Relaxed structures: P4/nmm LaOCl(001) on P-42m AgIn5Se8(001)

4 cells of LaOCl(001) on 2 of AgIn5Se8(001), with [110] along [010]; the film is strained by +0.2% and +0.2% in the plane and +0.0% along its normal. The learned potential PET-MAD placed the film on the substrate, for up to three pairs of terminations. DFT then relaxed up to 6 Å on each side of the interface, with the rest of the substrate held and the rest of the film rigid, and the same atoms of each slab alone.

The interface (4 Ag, 24 Cl, 20 In, 24 La, 24 O and 32 Se atoms), relaxed in r2SCAN+rVV10:
128
Lattice="0 5.8092 0 -11.6184 0 0 0 0 56" pbc="T T F"
Ag -0.003 0.003 6.892
Se -7.252 1.457 7.029
Se -4.375 4.37 7.024
Se -1.731 1.735 7.089
Se -9.887 4.085 7.088
In -5.807 2.91 8.531
In -8.605 0.021 8.587
In -11.617 2.909 8.633
In -3.013 5.795 8.584
Se -10.284 1.287 10.262
Se -4.516 1.35 10.284
Se -7.105 4.465 10.286
Se -1.339 4.527 10.262
In -8.714 2.905 11.595
In -2.905 2.905 11.595
Se -7.115 1.306 12.903
Se -1.306 1.306 12.903
Se -10.313 4.504 12.903
Se -4.504 4.504 12.903
In -8.714 0 14.584
In -2.905 0 14.584
In -5.809 2.905 14.584
In 0 2.905 14.584
Se -10.017 1.601 16.099
Se -4.208 1.601 16.099
Se -7.41 4.208 16.099
Se -1.601 4.208 16.099
Ag -5.809 0 17.462
Ag 0 0 17.462
Se -7.41 1.601 18.826
Se -1.601 1.601 18.826
Se -10.017 4.208 18.826
Se -4.208 4.208 18.826
In -8.714 0 20.341
In -2.905 0 20.341
In -5.809 2.905 20.341
In 0 2.905 20.341
Se -10.313 1.306 22.022
Se -4.504 1.306 22.022
Se -7.115 4.504 22.022
Se -1.306 4.504 22.022
In -8.714 2.905 23.329
In -2.905 2.905 23.329
Se -7.14 1.276 24.645
Se -1.288 1.348 24.642
Se -10.329 4.462 24.642
Se -4.477 4.534 24.645
In -8.798 0.015 26.326
In -5.809 2.905 26.26
In -2.818 5.796 26.326
In -11.617 2.905 26.402
Se -4.061 1.755 27.766
Se -7.56 4.051 27.766
Se -10.195 1.418 27.875
Se -1.43 4.383 27.875
Ag -5.811 5.807 28.114
Cl -7.226 1.423 30.138
Cl -4.392 4.386 30.138
Cl -1.465 1.46 30.16
Cl -10.152 4.35 30.16
La -10.177 1.449 31.465
La -4.344 1.456 31.507
La -7.273 4.354 31.507
La -1.439 4.361 31.465
O -8.714 0.001 32.698
O -5.809 0 32.708
O -2.903 0 32.698
O 0.001 0 32.695
O -8.712 2.894 32.694
O -5.809 2.905 32.702
O -2.905 2.916 32.694
O 0.001 2.905 32.693
La -7.264 1.45 33.91
La -1.447 1.455 33.896
La -10.17 4.355 33.897
La -4.353 4.36 33.91
Cl -10.165 1.453 35.239
Cl -4.356 1.453 35.239
Cl -7.261 4.357 35.239
Cl -1.452 4.357 35.239
Cl -7.261 1.452 37.04
Cl -1.452 1.452 37.04
Cl -10.165 4.357 37.04
Cl -4.356 4.357 37.04
La -10.167 1.453 38.374
La -4.357 1.453 38.374
La -7.262 4.357 38.374
La -1.453 4.357 38.374
O -8.714 0.001 39.585
O -5.812 0.001 39.583
O -2.904 0.001 39.585
O -0.003 0.001 39.583
O -8.716 2.906 39.583
O -5.809 2.905 39.585
O -2.907 2.906 39.583
O 0 2.905 39.585
La -7.262 1.455 40.794
La -1.453 1.455 40.794
La -10.166 4.359 40.794
La -4.357 4.359 40.794
Cl -10.165 1.453 42.127
Cl -4.356 1.453 42.127
Cl -7.261 4.357 42.127
Cl -1.452 4.357 42.127
Cl -7.261 1.452 43.928
Cl -1.452 1.452 43.928
Cl -10.165 4.357 43.928
Cl -4.356 4.357 43.928
La -10.164 1.456 45.279
La -4.355 1.456 45.279
La -7.259 4.36 45.279
La -1.45 4.36 45.279
O -11.616 0.002 46.483
O -8.709 0.001 46.484
O -5.806 0.002 46.483
O -2.9 0.001 46.484
O -11.614 2.906 46.484
O -8.711 2.907 46.483
O -5.805 2.906 46.484
O -2.902 2.907 46.483
La -7.259 1.456 47.692
La -1.449 1.456 47.692
La -10.163 4.361 47.692
La -4.354 4.361 47.692
Cl -10.163 1.452 49.105
Cl -4.354 1.452 49.105
Cl -7.258 4.357 49.105
Cl -1.449 4.357 49.105

The strained slab of P4/nmm LaOCl(001) alone (24 Cl, 24 La and 24 O atoms), relaxed in r2SCAN+rVV10:
72
Lattice="0 5.8092 0 -11.6184 0 0 0 0 33.6" pbc="T T F"
Cl -7.262 1.453 7.306
Cl -1.452 1.453 7.306
Cl -10.166 4.357 7.306
Cl -4.357 4.357 7.306
La -10.166 1.455 8.704
La -4.357 1.455 8.704
La -7.262 4.359 8.704
La -1.452 4.359 8.704
O -8.714 0.001 9.913
O -5.809 0.002 9.913
O -2.905 0.001 9.913
O 0 0.002 9.913
O -8.714 2.906 9.913
O -5.809 2.906 9.913
O -2.905 2.906 9.913
O 0 2.906 9.913
La -7.262 1.454 11.122
La -1.452 1.454 11.122
La -10.166 4.359 11.122
La -4.357 4.359 11.122
Cl -10.166 1.453 12.458
Cl -4.357 1.453 12.458
Cl -7.262 4.357 12.458
Cl -1.452 4.357 12.458
Cl -7.262 1.452 14.259
Cl -1.452 1.452 14.259
Cl -10.166 4.357 14.259
Cl -4.357 4.357 14.259
La -10.168 1.453 15.592
La -4.358 1.453 15.592
La -7.263 4.357 15.592
La -1.454 4.357 15.592
O -8.715 0.001 16.803
O -5.813 0.001 16.801
O -2.905 0.001 16.803
O -0.003 0.001 16.801
O -8.717 2.906 16.801
O -5.81 2.905 16.803
O -2.908 2.906 16.801
O -0.001 2.905 16.803
La -7.263 1.455 18.012
La -1.454 1.455 18.012
La -10.167 4.36 18.012
La -4.358 4.36 18.012
Cl -10.166 1.453 19.346
Cl -4.357 1.453 19.346
Cl -7.262 4.357 19.346
Cl -1.452 4.357 19.346
Cl -7.262 1.452 21.147
Cl -1.452 1.452 21.147
Cl -10.166 4.357 21.147
Cl -4.357 4.357 21.147
La -10.165 1.456 22.498
La -4.355 1.456 22.498
La -7.26 4.36 22.498
La -1.451 4.36 22.498
O -11.616 0.002 23.702
O -8.71 0.001 23.702
O -5.807 0.002 23.702
O -2.901 0.001 23.702
O -11.615 2.906 23.702
O -8.712 2.907 23.702
O -5.806 2.906 23.702
O -2.903 2.907 23.702
La -7.26 1.456 24.91
La -1.45 1.456 24.91
La -10.164 4.361 24.91
La -4.355 4.361 24.91
Cl -10.164 1.452 26.323
Cl -4.355 1.452 26.323
Cl -7.259 4.357 26.323
Cl -1.45 4.357 26.323
